Relaxed surfaces of Si4Ti3AlGe (I41/amd)

Miller indices refer to the conventional cell with roughly a = 3.6 Å, c = 81.7 Å. A slab's termination, or an adsorbate's site, needn't be the most stable one. Unless it was free, the lattice is the bulk crystal's, which may come from another functional.

A (001) slab (4 Al, 4 Ge, 16 Si and 12 Ti atoms), relaxed in r2SCAN with the first 27 atoms held:
36
Lattice="3.5947 0 0 0 3.5947 0 0 0 53.5011" pbc="T T F"
Al 1.797 0 12.096
Ge 0 1.797 12.091
Ti 0 0 14.206
Si 1.797 1.797 14.684
Si 1.797 0 16.285
Ti 0 1.797 16.918
Si 0 0 18.896
Si 1.797 1.797 18.896
Ti 1.797 0 20.873
Si 0 1.797 21.506
Si 1.797 1.797 23.107
Ti 0 0 23.585
Ge 1.797 0 25.7
Al 0 1.797 25.695
Ti 1.797 1.797 27.801
Si 0 0 28.315
Si 0 1.797 29.927
Ti 1.797 0 30.441
Al 0 0 32.547
Ge 1.797 1.797 32.542
Ti 0 1.797 34.657
Si 1.797 0 35.135
Si 0 0 36.736
Ti 1.797 1.797 37.369
Si 1.797 0 39.346
Si 0 1.797 39.346
Ti 0 0 41.324
Ti 0 1.797 7.627
Si 1.797 0 7.718
Si 0 0 9.526
Ti 1.797 1.797 9.964
Si 1.797 1.797 41.941
Si 1.797 0 43.574
Ti 0 1.797 44.011
Al 1.797 1.797 46.08
Ge 0 0 46.19

A (001) slab (4 Al, 4 Ge, 16 Si and 12 Ti atoms), relaxed in r2SCAN with the first 28 atoms held:
36
Lattice="3.5947 0 0 0 3.5947 0 0 0 53.4918" pbc="T T F"
Si 1.797 0 12.039
Si 0 1.797 12.039
Ti 0 0 14.017
Si 1.797 1.797 14.65
Si 1.797 0 16.251
Ti 0 1.797 16.729
Ge 0 0 18.844
Al 1.797 1.797 18.839
Ti 1.797 0 20.945
Si 0 1.797 21.459
Si 1.797 1.797 23.071
Ti 0 0 23.585
Ge 1.797 0 25.685
Al 0 1.797 25.691
Ti 1.797 1.797 27.801
Si 0 0 28.279
Si 0 1.797 29.88
Ti 1.797 0 30.512
Si 0 0 32.49
Si 1.797 1.797 32.49
Ti 0 1.797 34.468
Si 1.797 0 35.101
Si 0 0 36.702
Ti 1.797 1.797 37.18
Al 1.797 0 39.289
Ge 0 1.797 39.295
Ti 0 0 41.395
Si 1.797 1.797 41.909
Ti 0 1.797 7.492
Si 1.797 0 7.637
Si 0 0 9.38
Ti 1.797 1.797 10.066
Si 1.797 0 43.547
Ti 0 1.797 44.019
Al 1.797 1.797 46.084
Ge 0 0 46.171

A (1 1 18) slab (20 Al, 20 Ge, 80 Si and 60 Ti atoms), relaxed in r2SCAN:
180
Lattice="5.0837 0 0 0 46.8644 0 0 0 23.9039" pbc="T T F"
Ge 3.7 6.644 7.244
Si 3.858 11.53 7.202
Ge 0.191 14.579 7.158
Ge 0.113 30.077 7.244
Si 5.038 34.962 7.202
Ge 3.621 38.011 7.158
Si 0.005 3.659 7.322
Al 2.746 14.292 7.271
Si 0.034 19.443 7.263
Si 3.808 27.092 7.322
Al 1.067 37.724 7.271
Si 3.778 42.876 7.263
Al 1.145 6.489 7.35
Al 2.667 29.921 7.35
Si 0.082 9.493 7.469
Ti 1.253 17.044 7.518
Si 3.797 17.478 7.487
Si 3.731 32.925 7.469
Ti 2.56 40.476 7.518
Si 0.016 40.91 7.487
Si 3.779 1.653 7.573
Ti 2.623 9.137 7.578
Ti 1.339 11.847 7.598
Si 1.292 22.217 7.551
Si 3.84 22.21 7.598
Si 0.034 25.085 7.573
Ti 1.19 32.569 7.578
Ti 2.474 35.28 7.598
Si 2.52 45.65 7.551
Si 5.056 45.642 7.598
Ti 1.221 1.169 7.676
Ti 2.514 3.983 7.713
Ti 2.591 24.601 7.676
Ti 1.299 27.415 7.713
Ti 2.561 19.858 7.804
Ti 1.252 43.29 7.804
Al 0.043 13.221 9.506
Ti 3.822 15.669 9.548
Al 3.77 36.653 9.506
Ti 5.075 39.101 9.548
Al 3.797 5.367 9.624
Ti 0.023 7.822 9.647
Si 1.29 10.241 9.571
Ge 2.591 13.161 9.613
Si 2.573 18.033 9.557
Al 0.016 28.799 9.624
Ti 3.79 31.254 9.647
Si 2.523 33.673 9.571
Ge 1.221 36.593 9.613
Si 1.24 41.466 9.557
Si 2.545 2.373 9.663
Ge 1.247 5.321 9.708
Ti 0.026 23.338 9.725
Si 1.267 25.805 9.663
Ge 2.566 28.753 9.708
Ti 3.787 46.77 9.725
Ti 3.862 10.666 9.76
Si 1.279 15.99 9.785
Si 1.287 20.996 9.774
Si 3.835 20.988 9.77
Ti 5.034 34.099 9.76
Si 2.533 39.422 9.785
Si 2.525 44.428 9.774
Si 5.062 44.42 9.77
Ti 5.048 2.83 9.88
Si 2.561 8.128 9.865
Ti 0.01 18.624 9.852
Ti 3.848 26.262 9.88
Si 1.252 31.56 9.865
Ti 3.803 42.057 9.852
Si 1.25 0.361 10.024
Si 2.563 23.793 10.024
Si 0.029 16.804 11.701
Si 3.784 40.237 11.701
Si 3.808 9.016 11.792
Ti 1.283 14.378 11.772
Si 0.005 32.448 11.792
Ti 2.53 37.81 11.772
Si 5.073 1.195 11.911
Ti 2.546 6.56 11.883
Ge 0.003 11.908 11.89
Al 2.539 11.906 11.9
Ti 2.566 22.066 11.893
Si 3.823 24.628 11.911
Ti 1.267 29.992 11.883
Al 1.274 35.338 11.9
Ge 3.81 35.34 11.89
Ti 1.247 45.498 11.893
Al 1.274 4.081 12.004
Ge 3.81 4.08 12.013
Ti 1.267 9.428 12.02
Si 3.823 14.792 11.993
Ti 2.566 17.353 12.011
Si 1.309 19.71 11.952
Si 3.852 19.71 11.952
Ge 0.003 27.512 12.013
Al 2.539 27.513 12.004
Ti 2.546 32.86 12.02
Si 5.073 38.224 11.993
Ti 1.247 40.786 12.011
Si 2.504 43.142 11.952
Si 5.044 43.142 11.952
Ti 2.53 1.609 12.132
Si 0.005 6.971 12.112
Ti 1.283 25.041 12.132
Si 3.808 30.404 12.112
Si 0.029 22.615 12.203
Si 3.784 46.047 12.203
Si 2.563 15.626 13.88
Si 1.25 39.059 13.88
Si 1.252 7.86 14.039
Ti 3.848 13.157 14.024
Si 2.561 31.292 14.039
Ti 5.048 36.59 14.024
Si 2.533 -0.003 14.119
Ti 5.034 5.321 14.144
Si 1.287 18.423 14.13
Si 3.835 18.432 14.134
Ti 0.01 20.795 14.052
Si 1.279 23.43 14.119
Ti 3.862 28.753 14.144
Si 2.525 41.856 14.13
Si 5.062 41.864 14.134
Ti 3.803 44.227 14.052
Ge 2.566 10.666 14.196
Si 1.267 13.614 14.241
Ti 0.026 16.082 14.178
Ge 1.247 34.098 14.196
Si 2.545 37.047 14.241
Ti 3.787 39.514 14.178
Ge 1.221 2.827 14.291
Si 2.523 5.747 14.333
Ti 3.79 8.166 14.257
Al 0.016 10.62 14.28
Si 2.573 21.386 14.347
Ge 2.591 26.259 14.291
Si 1.29 29.179 14.333
Ti 0.023 31.598 14.257
Al 3.797 34.053 14.28
Si 1.24 44.818 14.347
Ti 5.075 0.318 14.356
Al 3.77 2.767 14.398
Ti 3.822 23.751 14.356
Al 0.043 26.199 14.398
Ti 2.561 19.562 16.1
Ti 1.252 42.994 16.1
Ti 1.299 12.005 16.191
Ti 2.591 14.819 16.228
Ti 2.514 35.437 16.191
Ti 1.221 38.251 16.228
Ti 2.474 4.14 16.306
Ti 1.19 6.851 16.325
Si 0.034 14.334 16.331
Si 3.84 17.21 16.306
Ti 1.339 27.572 16.306
Ti 2.623 30.283 16.325
Si 3.779 37.767 16.331
Si 5.056 40.642 16.306
Si 3.731 6.494 16.434
Si 1.292 17.202 16.353
Si 3.797 21.942 16.417
Ti 1.253 22.376 16.386
Si 0.082 29.926 16.434
Si 2.52 40.634 16.353
Si 0.016 45.374 16.417
Ti 2.56 45.808 16.386
Al 1.067 1.696 16.633
Al 2.667 9.498 16.554
Si 3.808 12.328 16.582
Si 0.034 19.976 16.64
Al 2.746 25.128 16.633
Al 1.145 32.931 16.554
Si 0.005 35.76 16.582
Si 3.778 43.408 16.64
Ge 3.621 1.409 16.746
Si 5.038 4.458 16.702
Ge 0.113 9.343 16.66
Ge 0.191 24.841 16.746
Si 3.858 27.89 16.702
Ge 3.7 32.775 16.66

A (118) slab (20 Al, 20 Ge, 80 Si and 60 Ti atoms), relaxed in r2SCAN:
180
Lattice="5.0837 0 0 2.5418 42.1463 0 0 0 27.0599" pbc="T T F"
Si 2.568 14.843 7.262
Ti 5.129 15.322 7.649
Si 3.956 21.8 7.648
Al 3.564 31.413 7.638
Ge 6.128 31.865 7.627
Si 5.237 5.996 7.698
Ti 2.663 5.574 7.824
Ge 3.626 3.083 8.05
Si 1.278 12.995 8.008
Ti 1.405 22.074 7.959
Si 2.532 28.86 8.083
Al 1.087 3.218 8.246
Ti 3.823 12.64 8.173
Si 4.975 38.397 8.316
Ge 2.727 10.168 8.449
Si 5.186 19.869 8.425
Ti 5.065 29.273 8.408
Si 2.427 38.429 8.362
Al 5.281 10.062 8.597
Ti 2.67 19.436 8.624
Si 3.709 35.771 8.617
Si 6.27 26.931 8.819
Si 5.029 0.367 8.938
Si 1.341 17.129 8.988
Ti 3.723 26.613 9.01
Ti 6.275 36.268 8.987
Si 3.857 17.115 9.08
Ge 2.584 24.146 9.149
Ti 2.46 0.793 9.219
Si 1.375 7.457 9.157
Al 5.114 24.11 9.238
Si 5.038 33.84 9.167
Ti 2.492 33.402 9.355
Ti 3.924 7.691 9.494
Si 6.249 40.598 9.611
Si 5.146 14.182 9.837
Ti 3.709 40.059 9.841
Ti 2.579 14.803 9.957
Ge 3.792 30.993 10.135
Al 6.34 30.997 10.059
Ti 5.148 5.012 10.192
Si 1.344 21.156 10.249
Si 2.588 5.398 10.279
Ti 3.918 21.609 10.296
Ti 1.323 11.902 10.464
Si 3.862 12.293 10.633
Al 3.78 2.639 10.695
Si 5.083 28.158 10.692
Si 2.463 37.834 10.688
Si 4.996 37.841 10.657
Ge 1.237 2.606 10.817
Ti 2.51 28.62 10.775
Ti 5.165 18.74 10.895
Al 2.619 9.553 11.077
Si 2.618 19.305 11.095
Si 6.237 34.949 11.113
Ge 5.159 9.532 11.176
Ti 6.334 25.832 11.331
Ti 3.719 35.613 11.326
Si 1.341 16.498 11.54
Si 3.889 16.498 11.545
Si 3.792 26.231 11.481
Si 5.046 41.844 11.483
Ti 5.023 0.237 11.604
Al 2.548 23.453 11.825
Ti 5.023 32.711 11.825
Si 3.847 6.73 11.873
Ti 1.321 7.198 11.92
Ge 5.094 23.452 11.893
Si 2.481 33.148 11.931
Si 2.603 13.604 12.226
Ti 6.287 39.5 12.272
Ti 5.147 14.231 12.373
Si 3.737 40.081 12.411
Ti 2.552 4.362 12.621
Al 3.797 30.316 12.625
Ge 6.337 30.302 12.622
Si 5.092 4.81 12.737
Si 3.889 20.604 12.677
Ti 1.344 21.054 12.782
Ti 3.875 11.281 12.953
Si 1.331 11.73 13.06
Si 2.537 27.513 13.142
Si 2.464 37.217 13.079
Si 5.015 37.219 13.069
Al 1.224 2.019 13.348
Ge 3.76 2.002 13.343
Ti 2.61 18.111 13.322
Ti 5.08 27.97 13.277
Si 5.156 18.723 13.477
Si 3.741 34.379 13.583
Al 5.131 8.936 13.712
Ge 2.595 8.954 13.717
Ti 6.286 34.991 13.738
Ti 3.817 25.132 13.783
Si 6.36 25.589 13.918
Si 1.348 15.884 13.981
Si 3.882 15.883 13.991
Si 7.566 41.372 14
Ti 5.021 41.821 14.107
Si 1.263 6.145 14.323
Ti 2.468 32.048 14.278
Ti 3.803 6.593 14.439
Ge 2.56 22.799 14.438
Al 5.1 22.786 14.435
Si 5.008 32.498 14.383
Si 5.159 13.021 14.649
Ti 3.75 38.871 14.687
Ti 2.609 13.602 14.788
Si 6.293 39.498 14.834
Ti 5.034 3.758 15.14
Si 1.332 19.953 15.129
Si 2.508 4.226 15.187
Ti 3.874 20.391 15.235
Ge 3.802 29.65 15.167
Al 6.349 29.649 15.235
Ti 1.332 10.719 15.456
Si 2.472 36.604 15.52
Si 5.007 36.604 15.515
Si 3.851 11.258 15.576
Si 5.105 26.871 15.579
Ti 5.178 17.489 15.733
Ti 2.562 27.27 15.729
Ge 1.195 1.423 15.884
Si 2.659 18.153 15.947
Al 3.736 1.402 15.982
Si 6.279 33.797 15.965
Ge 5.118 8.349 16.243
Ti 3.732 34.362 16.165
Ti 6.386 24.482 16.285
Al 2.575 8.316 16.365
Si 1.35 15.267 16.372
Si 3.901 15.261 16.403
Si 3.814 24.943 16.368
Si 5.035 40.809 16.427
Ti 2.49 41.2 16.596
Si 3.766 5.558 16.781
Ti 4.978 31.493 16.764
Si 2.469 31.946 16.811
Ti 1.207 5.943 16.868
Ge 5.104 22.109 16.925
Al 2.556 22.104 17.001
Ti 6.317 38.299 17.103
Ti 5.188 13.042 17.218
Si 3.751 38.919 17.223
Si 2.648 12.504 17.449
Ti 2.43 3.264 17.566
Ti 1.321 19.7 17.705
Ti 3.895 10.162 17.841
Al 3.782 28.992 17.822
Si 4.98 3.498 17.903
Si 3.859 19.262 17.893
Ge 6.313 28.955 17.911
Si 5.039 35.987 17.98
Si 1.326 10.588 18.122
Ti 2.622 16.834 18.073
Ti 5.173 26.489 18.05
Si 2.472 35.973 18.072
Si 2.627 26.171 18.24
Si 5.187 17.33 18.443
Ti 6.226 33.666 18.436
Al 1.074 0.894 18.463
Ge 3.627 0.787 18.611
Si 3.71 33.233 18.635
Si 1.386 14.673 18.698
Si 3.922 14.705 18.744
Ti 3.831 23.828 18.652
Al 5.267 7.737 18.814
Ti 5.073 40.462 18.887
Ge 2.728 7.873 19.01
Si 6.364 24.242 18.977
Ti 2.408 31.028 19.101
Si 2.534 40.107 19.052
Ti 3.691 5.382 19.236
Si 1.117 4.96 19.362
Ge 2.768 21.237 19.433
Al 5.332 21.689 19.422
Si 4.94 31.301 19.412
Ti 3.767 37.78 19.411
Si 6.328 38.259 19.798

A (110) slab (20 Al, 20 Ge, 80 Si and 60 Ti atoms), relaxed in r2SCAN:
180
Lattice="5.0837 0 0 -2.5418 40.9015 0 0 0 26.1382" pbc="T T F"
Si 1.301 2.583 7.325
Ge 3.924 6.697 7.261
Si 1.379 11.084 7.251
Si 3.698 16.245 7.29
Si -1.156 24.657 7.29
Si 1.163 29.817 7.251
Ge -1.382 34.204 7.261
Si 1.24 38.319 7.325
Al 1.389 6.902 7.4
Al 1.153 34 7.4
Ti 3.915 11.399 7.489
Ti 1.157 15.915 7.529
Ti 1.385 24.987 7.529
Ti -1.373 29.502 7.489
Ti 3.843 2.072 7.566
Si -1.271 20.451 7.646
Si 1.271 20.451 7.647
Ti -1.301 38.829 7.566
Ge 0.015 13.643 8.242
Ge 2.527 27.258 8.242
Si 0.017 4.339 8.339
Si 2.584 9.266 8.341
Al 2.556 13.661 8.27
Al -0.014 27.241 8.27
Si -0.042 31.636 8.341
Si 2.525 36.563 8.339
Si 2.494 18.009 8.432
Si 0.048 22.893 8.432
Si 0 0 8.515
Si 2.542 0 8.548
Ti 2.564 4.683 8.623
Ti 0.038 8.954 8.624
Ti 2.504 31.947 8.624
Ti -0.022 36.219 8.623
Ti -0.048 18.491 8.738
Ti 2.589 22.411 8.738
Al 3.821 6.829 9.841
Al -1.279 34.072 9.841
Ti 1.292 2.034 9.947
Si 3.866 2.706 9.927
Ge 1.282 6.811 9.946
Si 3.839 10.983 9.915
Ti 1.315 11.453 9.89
Ti 3.78 15.836 9.912
Si 1.258 16.342 9.947
Si 1.284 24.559 9.947
Ti -1.238 25.066 9.912
Ti 1.226 29.449 9.89
Si -1.297 29.919 9.915
Ge 1.26 34.091 9.946
Si -1.324 38.195 9.927
Ti 1.25 38.868 9.947
Si 1.271 20.451 10.043
Si -1.271 20.451 10.063
Al 0.003 13.643 10.976
Ge 2.545 13.636 10.985
Ge -0.003 27.265 10.985
Al 2.538 27.259 10.976
Si 0 0 11.074
Si 2.542 0 11.079
Ti 0.022 4.722 11.134
Ti 2.548 8.93 11.129
Ti -0.006 31.972 11.129
Ti 2.52 36.179 11.134
Si 2.557 4.257 11.165
Si 0.013 9.371 11.176
Si -0.026 17.86 11.239
Ti 2.533 18.462 11.217
Ti 0.009 22.44 11.217
Si 2.568 23.042 11.239
Si 2.529 31.531 11.176
Si -0.015 36.645 11.165
Ti 3.818 2.001 12.406
Si 1.283 2.64 12.425
Si 1.282 11.048 12.435
Ti 3.833 11.53 12.42
Ti 1.245 15.737 12.433
Ti 1.297 25.165 12.433
Ti -1.291 29.371 12.42
Si 1.26 29.854 12.435
Si 1.259 38.261 12.425
Ti -1.276 38.901 12.406
Al 1.278 6.823 12.524
Ge 3.82 6.821 12.495
Si 3.791 16.197 12.453
Si -1.271 20.451 12.546
Si 1.271 20.451 12.539
Si -1.25 24.705 12.453
Ge -1.278 34.081 12.495
Al 1.264 34.078 12.524
Si 0 0 13.592
Si 2.542 0 13.599
Ge -0.007 13.63 13.643
Al 2.535 13.627 13.614
Al 0.007 27.274 13.614
Ge 2.549 27.271 13.643
Si 0.021 4.254 13.686
Ti 2.568 4.714 13.705
Ti -0.02 8.92 13.718
Si 2.531 9.403 13.703
Si 2.53 17.811 13.714
Ti -0.005 18.45 13.732
Ti 2.547 22.452 13.732
Si 0.012 23.091 13.714
Si 0.011 31.499 13.703
Ti 2.562 31.981 13.718
Ti -0.026 36.187 13.705
Si 2.521 36.648 13.686
Ti 1.28 1.989 14.921
Si 3.839 2.591 14.899
Si -1.297 38.311 14.899
Ti 1.262 38.912 14.921
Si 3.8 11.08 14.962
Ti 1.264 11.521 15.009
Ti 3.791 15.728 15.004
Si 1.255 16.194 14.973
Si 1.286 24.707 14.973
Ti -1.249 25.173 15.004
Ti 1.277 29.381 15.009
Si -1.258 29.822 14.962
Si -1.271 20.451 15.065
Si 1.271 20.451 15.06
Ge 1.268 6.815 15.153
Al 3.809 6.808 15.162
Al -1.268 34.093 15.162
Ge 1.274 34.087 15.153
Si 0 0 16.075
Si 2.542 0 16.095
Si 2.555 4.109 16.191
Ti 0.033 4.615 16.227
Ti 2.497 8.998 16.249
Si -0.026 9.468 16.223
Ge 2.531 13.64 16.192
Si -0.053 17.745 16.211
Ti 2.521 18.417 16.191
Ti 0.021 22.484 16.191
Si 2.595 23.157 16.211
Ge 0.011 27.262 16.192
Si 2.568 31.433 16.223
Ti 0.044 31.903 16.249
Ti 2.509 36.286 16.227
Si -0.013 36.793 16.191
Al -0.008 13.621 16.297
Al 2.55 27.28 16.297
Ti 3.86 1.96 17.4
Ti -1.319 38.941 17.4
Ti 3.775 11.497 17.514
Ti 1.249 15.768 17.515
Ti 1.293 25.133 17.515
Ti -1.233 29.405 17.514
Si -1.271 20.451 17.623
Si 1.271 20.451 17.591
Si 1.319 2.442 17.706
Si 1.223 38.46 17.706
Si 1.229 11.185 17.797
Si 3.796 16.112 17.799
Si -1.254 24.79 17.799
Si 1.313 29.716 17.797
Al 1.257 6.79 17.869
Ge 3.798 6.808 17.896
Ge -1.256 34.094 17.896
Al 1.285 34.112 17.869
Si 0 0 18.492
Si 2.542 0 18.492
Ti 2.656 4.536 18.609
Ti -0.102 9.052 18.649
Ti -0.03 18.379 18.572
Ti 2.572 22.523 18.572
Ti 2.644 31.85 18.649
Ti -0.114 36.366 18.609
Al 2.424 13.549 18.738
Al 0.118 27.352 18.738
Si 0.115 4.206 18.848
Si 2.511 17.868 18.813
Si 0.03 23.033 18.813
Si 2.427 36.695 18.848
Si 2.434 9.367 18.887
Ge -0.111 13.753 18.877
Ge 2.653 27.148 18.877
Si 0.108 31.535 18.887

A (001) slab with H added as an adsorbate (16 Al, 16 Ge, 1 H, 64 Si and 48 Ti atoms), relaxed in r2SCAN with the first 72 atoms held:
145
Lattice="7.1894 0 0 0 7.1894 0 0 0 53.5011" pbc="T T F"
Ge 0 0 6.048
Ge 3.595 0 6.048
Ge 0 3.595 6.048
Ge 3.595 3.595 6.048
Al 1.797 1.797 6.161
Al 5.392 1.797 6.161
Al 1.797 5.392 6.161
Al 5.392 5.392 6.161
Ti 0 1.797 8.232
Ti 3.595 1.797 8.232
Ti 0 5.392 8.232
Ti 3.595 5.392 8.232
Si 1.797 0 8.667
Si 5.392 0 8.667
Si 1.797 3.595 8.667
Si 5.392 3.595 8.667
Si 1.797 1.797 10.294
Si 5.392 1.797 10.294
Si 1.797 5.392 10.294
Si 5.392 5.392 10.294
Ti 0 0 10.927
Ti 3.595 0 10.927
Ti 0 3.595 10.927
Ti 3.595 3.595 10.927
Si 1.797 0 12.905
Si 5.392 0 12.905
Si 0 1.797 12.905
Si 3.595 1.797 12.905
Si 1.797 3.595 12.905
Si 5.392 3.595 12.905
Si 0 5.392 12.905
Si 3.595 5.392 12.905
Ti 1.797 1.797 14.883
Ti 5.392 1.797 14.883
Ti 1.797 5.392 14.883
Ti 5.392 5.392 14.883
Si 0 0 15.515
Si 3.595 0 15.515
Si 0 3.595 15.515
Si 3.595 3.595 15.515
Si 1.797 0 17.116
Si 5.392 0 17.116
Si 1.797 3.595 17.116
Si 5.392 3.595 17.116
Ti 0 1.797 17.594
Ti 3.595 1.797 17.594
Ti 0 5.392 17.594
Ti 3.595 5.392 17.594
Al 0 0 19.704
Al 3.595 0 19.704
Ge 1.797 1.797 19.709
Ge 5.392 1.797 19.709
Al 0 3.595 19.704
Al 3.595 3.595 19.704
Ge 1.797 5.392 19.709
Ge 5.392 5.392 19.709
Ti 1.797 0 21.81
Ti 5.392 0 21.81
Ti 1.797 3.595 21.81
Ti 5.392 3.595 21.81
Si 0 1.797 22.324
Si 3.595 1.797 22.324
Si 0 5.392 22.324
Si 3.595 5.392 22.324
Si 0 0 23.936
Si 3.595 0 23.936
Si 0 3.595 23.936
Si 3.595 3.595 23.936
Ti 1.797 1.797 24.45
Ti 5.392 1.797 24.45
Ti 1.797 5.392 24.45
Ti 5.392 5.392 24.45
Ge 1.797 0 26.551
Ge 5.392 0 26.551
Al 0 1.797 26.562
Al 3.595 1.797 26.562
Ge 1.797 3.595 26.551
Ge 5.392 3.595 26.551
Al 0 5.392 26.562
Al 3.595 5.392 26.562
Ti 0 0 28.667
Ti 3.595 0 28.667
Ti 0 3.595 28.667
Ti 3.595 3.595 28.667
Si 1.797 1.797 29.144
Si 5.392 1.797 29.144
Si 1.797 5.392 29.144
Si 5.392 5.392 29.144
Si 0 1.797 30.744
Si 3.595 1.797 30.744
Si 0 5.392 30.744
Si 3.595 5.392 30.744
Ti 1.797 0 31.383
Ti 5.392 0 31.383
Ti 1.797 3.595 31.383
Ti 5.392 3.595 31.383
Si 0 0 33.36
Si 3.595 0 33.36
Si 1.797 1.797 33.362
Si 5.392 1.797 33.362
Si 0 3.594 33.36
Si 3.595 3.594 33.36
Si 1.797 5.392 33.362
Si 5.392 5.392 33.362
Ti -0.001 1.797 35.34
Ti 3.595 1.797 35.34
Ti 0 5.392 35.341
Ti 3.594 5.392 35.341
Si 5.392 0.002 35.973
Si 1.797 3.596 35.975
Si 5.392 3.593 35.973
Si 1.797 7.189 35.975
Si 1.797 1.797 37.572
Si 5.392 1.797 37.575
Si 1.797 5.392 37.577
Si 5.392 5.392 37.567
Ti 3.597 0.001 38.062
Ti 7.187 0.001 38.062
Ti 3.597 3.594 38.062
Ti 7.187 3.594 38.062
Al 1.797 0 40.147
Al 1.797 3.594 40.147
Al 5.392 0.004 40.157
Ge 0.001 1.797 40.163
Ge 3.594 1.797 40.163
Al 5.392 3.591 40.157
Ge 3.597 5.392 40.163
Ge 7.187 5.392 40.163
Ti 1.797 5.392 42.248
Ti 1.797 1.797 42.296
Ti 5.392 1.797 42.293
Ti 5.392 5.392 42.297
Si 3.6 -0.001 42.733
Si 7.184 -0.001 42.733
Si 3.6 3.595 42.733
Si 7.184 3.595 42.733
Si 1.797 3.663 44.445
Si 1.797 7.121 44.445
Si 5.392 0.028 44.538
Si 5.392 3.566 44.538
Ti 3.607 5.392 44.649
Ti 7.177 5.392 44.649
Ti 0.068 1.797 44.705
Ti 3.526 1.797 44.705
H 1.797 1.797 45.644

A (001) slab with H added as an adsorbate (16 Al, 16 Ge, 1 H, 64 Si and 48 Ti atoms), relaxed in r2SCAN with the first 72 atoms held:
145
Lattice="7.1894 0 0 0 7.1894 0 0 0 53.5011" pbc="T T F"
Ti 0 1.797 6.377
Ti 3.595 1.797 6.377
Ti 0 5.392 6.377
Ti 3.595 5.392 6.377
Si 1.797 0 6.467
Si 5.392 0 6.467
Si 1.797 3.595 6.467
Si 5.392 3.595 6.467
Si 0 0 8.276
Si 3.595 0 8.276
Si 0 3.595 8.276
Si 3.595 3.595 8.276
Ti 1.797 1.797 8.715
Ti 5.392 1.797 8.715
Ti 1.797 5.392 8.715
Ti 5.392 5.392 8.715
Al 1.797 0 10.846
Al 5.392 0 10.846
Ge 0 1.797 10.841
Ge 3.595 1.797 10.841
Al 1.797 3.595 10.846
Al 5.392 3.595 10.846
Ge 0 5.392 10.841
Ge 3.595 5.392 10.841
Ti 0 0 12.956
Ti 3.595 0 12.956
Ti 0 3.595 12.956
Ti 3.595 3.595 12.956
Si 1.797 1.797 13.434
Si 5.392 1.797 13.434
Si 1.797 5.392 13.434
Si 5.392 5.392 13.434
Si 1.797 0 15.035
Si 5.392 0 15.035
Si 1.797 3.595 15.035
Si 5.392 3.595 15.035
Ti 0 1.797 15.668
Ti 3.595 1.797 15.668
Ti 0 5.392 15.668
Ti 3.595 5.392 15.668
Si 0 0 17.646
Si 3.595 0 17.646
Si 1.797 1.797 17.646
Si 5.392 1.797 17.646
Si 0 3.595 17.646
Si 3.595 3.595 17.646
Si 1.797 5.392 17.646
Si 5.392 5.392 17.646
Ti 1.797 0 19.623
Ti 5.392 0 19.623
Ti 1.797 3.595 19.623
Ti 5.392 3.595 19.623
Si 0 1.797 20.256
Si 3.595 1.797 20.256
Si 0 5.392 20.256
Si 3.595 5.392 20.256
Si 1.797 1.797 21.857
Si 5.392 1.797 21.857
Si 1.797 5.392 21.857
Si 5.392 5.392 21.857
Ti 0 0 22.335
Ti 3.595 0 22.335
Ti 0 3.595 22.335
Ti 3.595 3.595 22.335
Al 0 1.797 24.445
Al 3.595 1.797 24.445
Al 0 5.392 24.445
Al 3.595 5.392 24.445
Ge 1.797 0 24.45
Ge 5.392 0 24.45
Ge 1.797 3.595 24.45
Ge 5.392 3.595 24.45
Ti 1.797 1.797 26.553
Ti 5.392 1.797 26.553
Ti 1.797 5.392 26.553
Ti 5.392 5.392 26.553
Si 0 0 27.063
Si 3.595 0 27.063
Si 0 3.595 27.063
Si 3.595 3.595 27.063
Si 0 1.797 28.678
Si 3.595 1.797 28.678
Si 0 5.392 28.678
Si 3.595 5.392 28.678
Ti 1.797 0 29.189
Ti 5.392 0 29.189
Ti 1.797 3.595 29.189
Ti 5.392 3.595 29.189
Al 0 0 31.298
Al 3.595 0 31.298
Ge 1.797 1.797 31.29
Ge 5.392 1.797 31.29
Al 0 3.595 31.298
Al 3.595 3.595 31.298
Ge 1.797 5.392 31.29
Ge 5.392 5.392 31.29
Ti 0 1.797 33.404
Ti 3.595 1.797 33.404
Ti 0 5.392 33.405
Ti 3.595 5.392 33.405
Si 1.797 0 33.878
Si 5.392 0 33.878
Si 1.797 3.595 33.878
Si 5.392 3.594 33.878
Si 0 0 35.479
Si 3.595 0 35.479
Si 0 3.595 35.479
Si 3.595 3.595 35.479
Ti 1.797 1.797 36.112
Ti 5.392 1.797 36.112
Ti 1.797 5.392 36.113
Ti 5.392 5.392 36.115
Si 1.797 0.002 38.092
Si 5.392 0.001 38.088
Si 0.001 1.797 38.087
Si 3.594 1.797 38.087
Si 1.797 3.593 38.092
Si 5.392 3.593 38.088
Si 0.001 5.392 38.083
Si 3.594 5.392 38.083
Ti 3.596 0.005 40.067
Ti 7.188 0.005 40.067
Ti 3.596 3.589 40.067
Ti 7.188 3.589 40.067
Si 1.797 1.797 40.709
Si 5.392 1.797 40.672
Si 1.797 5.392 40.676
Si 5.392 5.392 40.664
Si 5.392 0.013 42.301
Si 1.797 3.608 42.326
Si 5.392 3.582 42.301
Si 1.797 7.176 42.326
Ti 3.607 5.392 42.701
Ti 7.177 5.392 42.701
Ti 0.03 1.797 42.795
Ti 3.565 1.797 42.795
Al 5.392 1.797 44.795
Ge 0.01 3.625 44.805
Ge 3.584 3.625 44.805
Al 5.392 5.392 44.804
Ge 0.01 7.159 44.805
Ge 3.584 7.159 44.805
Al 1.797 5.392 44.879
Al 1.797 1.797 45.289
H 1.797 1.797 46.877
